Relaxed structures from a DFT study of HCl adsorbed on θ-TaN(0001), with a full layer of NH in the places of the next N

They can include metastable forms and reference structures, such as a clean host or a free molecule. Learned potentials proposed many of the starting structures, and made any amorphous part.

A slab (ClH13N48Ta48), relaxed in r2SCAN+rVV10 with the first 36 atoms held:
110
Lattice="10.1499 0 0 -5.0749 8.79 0 0 0 28" pbc="T T F"
Ta 0 0 5
Ta 5.075 0 5
Ta 2.537 1.465 5
Ta 7.612 1.465 5
Ta 0 2.93 5
Ta 5.075 2.93 5
Ta -2.537 4.395 5
Ta 2.537 4.395 5
Ta 0 5.86 5
Ta 5.075 5.86 5
Ta -2.537 7.325 5
Ta 2.537 7.325 5
N 3.383 0 6.44
N 8.458 0 6.44
N 0.846 1.465 6.44
N 5.921 1.465 6.44
N -1.692 2.93 6.44
N 3.383 2.93 6.44
N 0.846 4.395 6.44
N 5.921 4.395 6.44
N -1.692 5.86 6.44
N 3.383 5.86 6.44
N -4.229 7.325 6.44
N 0.846 7.325 6.44
Ta 0 0 7.88
Ta 5.075 0 7.88
Ta 2.537 1.465 7.88
Ta 7.612 1.465 7.88
Ta 0 2.93 7.88
Ta 5.075 2.93 7.88
Ta -2.537 4.395 7.88
Ta 2.537 4.395 7.88
Ta 0 5.86 7.88
Ta 5.075 5.86 7.88
Ta -2.537 7.325 7.88
Ta 2.537 7.325 7.88
N 3.383 -0.001 9.313
N 8.458 -0.001 9.313
N 0.845 1.464 9.313
N 5.92 1.464 9.313
N -1.692 2.929 9.313
N 3.383 2.93 9.313
N 0.845 4.395 9.313
N 5.92 4.394 9.313
N -1.692 5.86 9.313
N 3.383 5.859 9.313
N -4.229 7.324 9.313
N 0.845 7.324 9.313
Ta 2.536 1.464 10.77
Ta 7.611 1.463 10.77
Ta -0.001 2.929 10.77
Ta 5.074 2.928 10.77
Ta 2.536 4.394 10.77
Ta 7.611 4.393 10.77
Ta -0.001 5.859 10.77
Ta 5.074 5.859 10.77
Ta -2.538 7.324 10.77
Ta 2.537 7.324 10.77
Ta -0.001 8.788 10.77
Ta 5.074 8.789 10.77
N 3.382 -0.001 12.175
N 8.458 -0.001 12.175
N 0.845 1.464 12.175
N 5.92 1.463 12.176
N 3.383 2.93 12.175
N 8.457 2.928 12.175
N 0.845 4.395 12.176
N 5.92 4.394 12.175
N -1.693 5.859 12.175
N 3.383 5.859 12.175
N -4.229 7.324 12.176
N 0.846 7.324 12.175
Ta 2.535 1.465 13.635
Ta 7.611 1.462 13.638
Ta -0.002 2.929 13.638
Ta 5.073 2.927 13.638
Ta 2.536 4.394 13.638
Ta 7.61 4.392 13.635
Ta -0.002 5.859 13.639
Ta 5.074 5.858 13.638
Ta -2.537 7.323 13.639
Ta 2.538 7.323 13.635
Ta -0.002 8.787 13.639
Ta 5.075 8.788 13.638
N 3.381 0.005 14.87
N 8.459 0 14.871
N 0.847 1.466 14.871
N 5.921 1.466 14.873
N -1.692 2.931 14.871
N 3.383 2.931 14.871
N 0.846 4.396 14.873
N 5.921 4.396 14.871
N -1.694 5.857 14.87
N 3.384 5.861 14.871
N -4.228 7.326 14.873
N 0.85 7.326 14.87
H 3.367 0.042 15.88
H 8.461 0.004 15.883
H 0.852 1.472 15.883
H 5.921 1.466 15.885
H -1.689 2.938 15.883
H 3.385 2.934 15.883
H 0.846 4.407 15.885
H 5.927 4.401 15.883
H -1.706 5.834 15.881
H 3.386 5.869 15.883
H -4.219 7.332 15.885
H 0.885 7.331 15.881
Cl -0.865 7.355 17.981
H -0.867 7.36 19.262

A slab (ClH13N48Ta48), relaxed in r2SCAN+rVV10 with the first 36 atoms held:
110
Lattice="10.1499 0 0 -5.0749 8.79 0 0 0 28" pbc="T T F"
Ta 0 0 5
Ta 5.075 0 5
Ta 2.537 1.465 5
Ta 7.612 1.465 5
Ta 0 2.93 5
Ta 5.075 2.93 5
Ta -2.537 4.395 5
Ta 2.537 4.395 5
Ta 0 5.86 5
Ta 5.075 5.86 5
Ta -2.537 7.325 5
Ta 2.537 7.325 5
N 3.383 0 6.44
N 8.458 0 6.44
N 0.846 1.465 6.44
N 5.921 1.465 6.44
N -1.692 2.93 6.44
N 3.383 2.93 6.44
N 0.846 4.395 6.44
N 5.921 4.395 6.44
N -1.692 5.86 6.44
N 3.383 5.86 6.44
N -4.229 7.325 6.44
N 0.846 7.325 6.44
Ta 0 0 7.88
Ta 5.075 0 7.88
Ta 2.537 1.465 7.88
Ta 7.612 1.465 7.88
Ta 0 2.93 7.88
Ta 5.075 2.93 7.88
Ta -2.537 4.395 7.88
Ta 2.537 4.395 7.88
Ta 0 5.86 7.88
Ta 5.075 5.86 7.88
Ta -2.537 7.325 7.88
Ta 2.537 7.325 7.88
N 3.384 0.001 9.313
N 8.457 0 9.314
N 0.846 1.465 9.313
N 5.921 1.465 9.314
N -1.691 2.928 9.314
N 3.383 2.93 9.314
N 0.846 4.394 9.314
N 5.92 4.394 9.312
N -1.691 5.859 9.312
N 3.381 5.859 9.313
N 0.845 7.325 9.313
N 5.919 7.324 9.312
Ta 10.147 0 10.77
Ta 2.537 1.463 10.77
Ta 7.612 1.465 10.771
Ta 0.002 2.929 10.773
Ta 5.075 2.93 10.769
Ta 2.538 4.394 10.771
Ta 7.612 4.392 10.768
Ta 0.001 5.858 10.77
Ta 5.072 5.858 10.768
Ta -2.539 7.322 10.764
Ta 2.535 7.326 10.773
Ta -0.002 8.789 10.77
N 8.456 0.003 12.177
N 0.848 1.46 12.177
N 5.916 1.47 12.179
N -1.69 2.932 12.18
N 3.39 2.928 12.179
N 0.85 4.394 12.177
N 5.921 4.396 12.174
N -1.695 5.854 12.168
N 3.384 5.862 12.18
N 0.84 7.325 12.177
N 5.917 7.32 12.168
N -1.695 8.784 12.171
Ta 5.069 0.008 13.641
Ta 2.547 1.464 13.641
Ta 7.607 1.472 13.646
Ta 0.007 2.924 13.645
Ta 5.072 2.924 13.634
Ta 2.547 4.394 13.646
Ta 7.617 4.381 13.635
Ta -0.002 5.852 13.64
Ta 5.06 5.857 13.635
Ta -2.547 7.309 13.624
Ta 2.529 7.328 13.645
Ta 5.069 8.784 13.64
N -1.686 5.864 14.842
N -4.228 7.332 14.843
N 0.854 1.46 14.868
N 5.921 1.466 14.881
N -1.682 2.928 14.872
N 3.384 2.931 14.881
N 0.845 4.394 14.87
N 3.376 5.868 14.872
N 0.838 7.329 14.868
N -1.696 8.782 14.861
N 3.383 8.788 14.87
N 5.979 4.498 15.051
H 5.538 3.736 15.597
H 0.85 1.429 15.88
H 5.926 1.41 15.892
H 3.332 2.906 15.892
H -1.701 2.991 15.884
H 0.819 4.424 15.882
H 6.311 5.068 15.905
H -1.82 5.905 15.861
H 3.439 5.883 15.884
H -4.126 7.237 15.861
H 0.813 7.31 15.88
H -1.743 8.702 15.871
H 3.422 8.781 15.882
Cl -3.326 5.952 17.541

A slab (ClH13N48Ta48), relaxed in rev-vdW-DF2 with the first 36 atoms held:
110
Lattice="10.1844 0 0 -5.0922 8.8199 0 0 0 28.0952" pbc="T T F"
Ta 0 0 5.017
Ta 5.092 0 5.017
Ta 2.546 1.47 5.017
Ta 7.638 1.47 5.017
Ta 0 2.94 5.017
Ta 5.092 2.94 5.017
Ta -2.546 4.41 5.017
Ta 2.546 4.41 5.017
Ta 0 5.88 5.017
Ta 5.092 5.88 5.017
Ta -2.546 7.35 5.017
Ta 2.546 7.35 5.017
N 3.394 0 6.462
N 8.487 0 6.462
N 0.849 1.47 6.462
N 5.941 1.47 6.462
N -1.698 2.94 6.462
N 3.395 2.94 6.462
N 0.849 4.41 6.462
N 5.941 4.41 6.462
N -1.698 5.88 6.462
N 3.394 5.88 6.462
N -4.243 7.35 6.462
N 0.849 7.35 6.462
Ta 0 0 7.907
Ta 5.092 0 7.907
Ta 2.546 1.47 7.907
Ta 7.638 1.47 7.907
Ta 0 2.94 7.907
Ta 5.092 2.94 7.907
Ta -2.546 4.41 7.907
Ta 2.546 4.41 7.907
Ta 0 5.88 7.907
Ta 5.092 5.88 7.907
Ta -2.546 7.35 7.907
Ta 2.546 7.35 7.907
N 3.396 0 9.345
N 8.487 0 9.344
N 0.849 1.47 9.344
N 5.94 1.469 9.345
N -1.698 2.939 9.344
N 3.395 2.94 9.344
N 0.848 4.41 9.344
N 5.941 4.409 9.344
N -1.697 5.88 9.344
N 3.394 5.88 9.344
N -4.243 7.35 9.344
N 0.848 7.351 9.346
Ta 2.547 1.469 10.806
Ta 7.637 1.468 10.806
Ta -0.001 2.939 10.805
Ta 5.091 2.938 10.806
Ta 2.545 4.41 10.805
Ta 7.637 4.408 10.805
Ta -0.001 5.88 10.806
Ta 5.092 5.879 10.805
Ta -2.545 7.349 10.806
Ta 2.545 7.35 10.806
Ta -5.092 8.819 10.805
Ta 0 8.819 10.812
N 3.397 0 12.221
N 8.49 0 12.214
N 0.85 1.47 12.213
N 5.94 1.468 12.221
N -1.698 2.939 12.214
N 3.393 2.943 12.214
N 0.848 4.41 12.214
N 5.94 4.409 12.214
N -1.699 5.877 12.214
N 3.394 5.881 12.213
N -4.242 7.349 12.214
N 0.848 7.352 12.221
Ta 5.092 0 13.715
Ta 2.549 1.473 13.678
Ta 7.639 1.464 13.677
Ta -0.001 2.939 13.68
Ta 5.087 2.938 13.677
Ta 2.542 4.415 13.682
Ta 7.635 4.404 13.682
Ta -0.006 5.88 13.678
Ta 5.091 5.879 13.68
Ta -2.543 7.345 13.678
Ta 2.547 7.354 13.678
Ta -5.086 8.819 13.682
N 3.372 0.001 14.933
N 8.495 0.001 14.918
N 0.851 1.472 14.92
N 5.954 1.492 14.933
N -1.697 2.94 14.919
N 3.392 2.947 14.918
N 0.849 4.412 14.92
N 5.94 4.41 14.92
N -1.7 5.875 14.918
N 3.395 5.883 14.92
N 0.861 7.33 14.932
N -4.242 7.351 14.92
H 3.215 0.004 15.941
H 8.492 0.007 15.939
H 0.849 1.48 15.942
H 6.039 1.639 15.939
H -1.688 2.947 15.941
H 3.399 2.947 15.939
H 0.85 4.411 15.941
H 5.942 4.421 15.941
H -1.694 5.885 15.94
H 3.403 5.886 15.941
H 0.943 7.194 15.941
H -4.243 7.351 15.941
H 5.102 0.012 16.502
Cl 5.103 0.009 17.833

A slab (ClH13N48Ta48), relaxed in vdW-DF2 with the first 36 atoms held:
110
Lattice="10.427 0 0 -5.2135 9.03 0 0 0 28.7644" pbc="T T F"
Ta 0 0 5.137
Ta 5.214 0 5.137
Ta 2.606 1.505 5.137
Ta 7.82 1.505 5.137
Ta 0 3.01 5.137
Ta 5.214 3.01 5.137
Ta -2.606 4.515 5.137
Ta 2.606 4.515 5.137
Ta 0 6.02 5.137
Ta 5.213 6.02 5.137
Ta -2.606 7.525 5.137
Ta 2.606 7.525 5.137
N 3.475 0 6.616
N 8.689 0 6.616
N 0.869 1.505 6.616
N 6.083 1.505 6.616
N -1.738 3.01 6.616
N 3.475 3.01 6.616
N 0.869 4.515 6.616
N 6.083 4.515 6.616
N -1.738 6.02 6.616
N 3.475 6.02 6.616
N -4.345 7.525 6.616
N 0.869 7.525 6.616
Ta 0 0 8.095
Ta 5.214 0 8.095
Ta 2.606 1.505 8.095
Ta 7.82 1.505 8.095
Ta 0 3.01 8.095
Ta 5.214 3.01 8.095
Ta -2.606 4.515 8.095
Ta 2.606 4.515 8.095
Ta 0 6.02 8.095
Ta 5.213 6.02 8.095
Ta -2.606 7.525 8.095
Ta 2.606 7.525 8.095
N 3.476 -0.001 9.567
N 8.689 -0.001 9.566
N 0.869 1.504 9.566
N 6.081 1.504 9.567
N -1.738 3.009 9.566
N 3.475 3.01 9.566
N 0.868 4.515 9.566
N 6.082 4.514 9.566
N -1.738 6.019 9.566
N 3.475 6.02 9.566
N -4.345 7.525 9.566
N 0.868 7.525 9.567
Ta 2.607 1.504 11.065
Ta 7.819 1.503 11.065
Ta -0.001 3.009 11.064
Ta 5.212 3.008 11.065
Ta 2.606 4.515 11.064
Ta 7.819 4.513 11.064
Ta -0.001 6.02 11.065
Ta 5.213 6.019 11.064
Ta -2.606 7.524 11.065
Ta 2.605 7.525 11.065
Ta -5.213 9.029 11.064
Ta -0.001 9.029 11.07
N 3.476 -0.001 12.511
N 8.691 -0.001 12.505
N 0.869 1.505 12.505
N 6.081 1.503 12.511
N 3.474 3.012 12.505
N 8.689 3.008 12.505
N 0.868 4.515 12.505
N 6.081 4.514 12.505
N -1.74 6.017 12.505
N 3.475 6.02 12.505
N -4.344 7.524 12.505
N 0.868 7.525 12.511
Ta 2.61 1.506 14.007
Ta 7.82 1.498 14.007
Ta -0.001 3.008 14.009
Ta 5.208 3.006 14.007
Ta 2.603 4.518 14.01
Ta 7.817 4.509 14.01
Ta -0.006 6.021 14.007
Ta 5.213 6.018 14.009
Ta -2.603 7.521 14.007
Ta 2.606 7.529 14.007
Ta -5.209 9.028 14.01
Ta -0.001 9.029 14.037
N 3.456 0 15.27
N 8.696 0.001 15.257
N 0.87 1.506 15.258
N 6.093 1.523 15.27
N -1.738 3.009 15.258
N 3.473 3.016 15.257
N 0.869 4.516 15.258
N 6.082 4.515 15.258
N -1.741 6.015 15.257
N 3.476 6.022 15.258
N -4.343 7.526 15.258
N 0.879 7.508 15.27
H 3.326 0.003 16.277
H 8.697 0.004 16.274
H 0.869 1.511 16.275
H 6.16 1.64 16.277
H -1.732 3.014 16.275
H 3.475 3.019 16.274
H 0.87 4.515 16.275
H 6.083 4.522 16.275
H -1.738 6.019 16.274
H 3.481 6.023 16.275
H 0.946 7.397 16.277
H -4.345 7.526 16.275
H 5.215 0.006 17.121
Cl 5.212 -0.001 18.427

A slab (ClH13N48Ta48), relaxed in rev-vdW-DF2 with the first 36 atoms held:
110
Lattice="10.1844 0 0 -5.0922 8.8199 0 0 0 28.0952" pbc="T T F"
Ta 0 0 5.017
Ta 5.092 0 5.017
Ta 2.546 1.47 5.017
Ta 7.638 1.47 5.017
Ta 0 2.94 5.017
Ta 5.092 2.94 5.017
Ta -2.546 4.41 5.017
Ta 2.546 4.41 5.017
Ta 0 5.88 5.017
Ta 5.092 5.88 5.017
Ta -2.546 7.35 5.017
Ta 2.546 7.35 5.017
N 3.394 0 6.462
N 8.487 0 6.462
N 0.849 1.47 6.462
N 5.941 1.47 6.462
N -1.698 2.94 6.462
N 3.395 2.94 6.462
N 0.849 4.41 6.462
N 5.941 4.41 6.462
N -1.698 5.88 6.462
N 3.394 5.88 6.462
N -4.243 7.35 6.462
N 0.849 7.35 6.462
Ta 0 0 7.907
Ta 5.092 0 7.907
Ta 2.546 1.47 7.907
Ta 7.638 1.47 7.907
Ta 0 2.94 7.907
Ta 5.092 2.94 7.907
Ta -2.546 4.41 7.907
Ta 2.546 4.41 7.907
Ta 0 5.88 7.907
Ta 5.092 5.88 7.907
Ta -2.546 7.35 7.907
Ta 2.546 7.35 7.907
N 3.396 0.002 9.344
N 8.486 0 9.345
N 0.849 1.47 9.345
N 5.942 1.47 9.345
N -1.697 2.938 9.345
N 3.394 2.941 9.345
N 0.849 4.409 9.346
N 5.94 4.409 9.343
N -1.697 5.879 9.343
N 3.393 5.88 9.345
N 5.94 7.35 9.343
N 0.849 7.35 9.345
Ta 5.091 0 10.806
Ta 10.182 0 10.806
Ta 2.546 1.469 10.806
Ta 7.638 1.471 10.807
Ta 0.002 2.939 10.809
Ta 5.093 2.941 10.805
Ta 2.547 4.41 10.807
Ta 7.638 4.407 10.804
Ta 0.001 5.878 10.806
Ta 5.09 5.879 10.804
Ta -2.547 7.348 10.8
Ta 2.545 7.351 10.809
N 8.485 0.004 12.217
N 0.852 1.467 12.216
N 5.936 1.476 12.22
N -1.696 2.943 12.22
N 3.402 2.939 12.22
N 0.853 4.41 12.217
N 5.942 4.412 12.215
N -1.7 5.875 12.208
N 3.397 5.883 12.22
N 5.937 7.345 12.208
N 0.844 7.351 12.216
N -1.7 8.815 12.21
Ta 5.087 0.007 13.684
Ta 2.555 1.469 13.684
Ta 7.634 1.477 13.69
Ta 0.006 2.937 13.688
Ta 5.089 2.935 13.678
Ta 2.555 4.41 13.69
Ta 7.644 4.398 13.678
Ta -0.002 5.875 13.684
Ta 5.079 5.878 13.679
Ta -2.553 7.338 13.666
Ta 2.54 7.354 13.688
Ta 5.089 8.816 13.684
N 8.487 0 14.921
N 0.856 1.467 14.919
N 5.942 1.472 14.932
N -1.687 2.939 14.923
N 3.396 2.942 14.931
N 0.849 4.41 14.921
N -1.693 5.884 14.893
N 3.389 5.888 14.923
N -4.242 7.356 14.893
N 0.842 7.355 14.919
N -1.701 8.814 14.912
N 6.001 4.513 15.099
H 5.554 3.737 15.643
H 0.852 1.439 15.94
H -1.705 2.997 15.944
H 0.825 4.437 15.942
H -1.826 5.922 15.922
H 3.448 5.901 15.944
H -4.143 7.26 15.922
H 0.821 7.337 15.94
H -1.743 8.74 15.932
H 3.43 8.813 15.942
H 5.945 1.414 15.952
H 3.345 2.916 15.952
H 6.329 5.08 15.97
Cl -3.339 5.977 17.601

A slab (ClH13N48Ta48), relaxed in vdW-DF2 with the first 36 atoms held:
110
Lattice="10.427 0 0 -5.2135 9.03 0 0 0 28.7644" pbc="T T F"
Ta 0 0 5.137
Ta 5.214 0 5.137
Ta 2.606 1.505 5.137
Ta 7.82 1.505 5.137
Ta 0 3.01 5.137
Ta 5.214 3.01 5.137
Ta -2.606 4.515 5.137
Ta 2.606 4.515 5.137
Ta 0 6.02 5.137
Ta 5.213 6.02 5.137
Ta -2.606 7.525 5.137
Ta 2.606 7.525 5.137
N 3.475 0 6.616
N 8.689 0 6.616
N 0.869 1.505 6.616
N 6.083 1.505 6.616
N -1.738 3.01 6.616
N 3.475 3.01 6.616
N 0.869 4.515 6.616
N 6.083 4.515 6.616
N -1.738 6.02 6.616
N 3.475 6.02 6.616
N -4.345 7.525 6.616
N 0.869 7.525 6.616
Ta 0 0 8.095
Ta 5.214 0 8.095
Ta 2.606 1.505 8.095
Ta 7.82 1.505 8.095
Ta 0 3.01 8.095
Ta 5.214 3.01 8.095
Ta -2.606 4.515 8.095
Ta 2.606 4.515 8.095
Ta 0 6.02 8.095
Ta 5.213 6.02 8.095
Ta -2.606 7.525 8.095
Ta 2.606 7.525 8.095
N 3.476 0.001 9.566
N 8.688 0 9.567
N 0.869 1.505 9.566
N 6.083 1.505 9.567
N -1.738 3.009 9.567
N 3.475 3.01 9.567
N 0.869 4.514 9.567
N 6.082 4.514 9.565
N -1.738 6.018 9.565
N 3.474 6.019 9.567
N 0.869 7.525 9.566
N 6.081 7.524 9.565
Ta 5.212 -0.001 11.065
Ta 10.424 0 11.064
Ta 2.607 1.503 11.065
Ta 7.82 1.506 11.066
Ta 0.002 3.009 11.068
Ta 5.214 3.011 11.063
Ta 2.608 4.515 11.066
Ta 7.82 4.513 11.064
Ta 0.001 6.018 11.064
Ta 5.212 6.018 11.064
Ta -2.608 7.522 11.057
Ta 2.605 7.527 11.068
N 8.686 0.004 12.508
N 0.871 1.501 12.508
N 6.077 1.51 12.51
N -1.737 3.013 12.513
N 3.482 3.007 12.51
N 0.874 4.514 12.508
N 6.084 4.517 12.507
N -1.741 6.013 12.498
N 3.478 6.022 12.513
N 0.864 7.525 12.508
N 6.078 7.519 12.498
N -1.742 9.024 12.501
Ta 5.207 0.007 14.013
Ta 2.616 1.503 14.013
Ta 7.811 1.516 14.02
Ta 0.007 3.007 14.018
Ta 5.206 2.997 14.002
Ta 2.621 4.513 14.02
Ta 7.824 4.501 14.013
Ta -0.001 6.012 14.012
Ta 5.199 6.016 14.013
Ta -2.617 7.508 13.992
Ta 2.601 7.53 14.017
Ta 5.207 9.025 14.012
N -1.729 6.027 15.226
N -4.344 7.536 15.226
N -1.745 9.018 15.246
N 8.688 0.001 15.258
N 0.875 1.5 15.255
N 6.08 1.506 15.27
N -1.726 3.007 15.263
N 3.478 3.008 15.27
N 0.87 4.515 15.258
N 3.467 6.029 15.263
N 0.862 7.528 15.255
N 6.157 4.646 15.496
H 5.716 3.884 16.039
H -1.835 6.078 16.249
H -4.246 7.47 16.249
H 0.872 1.471 16.272
H 6.08 1.456 16.286
H -1.738 3.049 16.279
H 3.435 2.983 16.286
H 0.848 4.539 16.274
H 6.491 5.223 16.319
H 3.51 6.04 16.279
H 0.838 7.511 16.272
H -1.789 8.942 16.261
H 3.507 9.024 16.274
Cl -3.337 6.262 18.032
